Relaxed crystal structures

Sr2NiTaO6 (C2/m), relaxed in r2SCAN:
{"group": "C2/m", "cell": {"a": 9.736, "b": 5.622, "c": 9.792, "beta": 106.16}, "sites": [["Sr", "4i", 0.1309, 0, 0.4057], ["Sr", "4i", 0.6985, 0, 0.1393], ["Ni", "2a", 0, 0, 0], ["Ni", "2d", 0, 0.5, 0.5], ["Ta", "4i", 0.3857, 0, 0.2218], ["O", "8j", 0.9143, 0.254, 0.1011], ["O", "4i", 0.1826, 0, 0.166], ["O", "8j", 0.8795, 0.7305, 0.3886], ["O", "4i", 0.5944, 0, 0.3552]]}
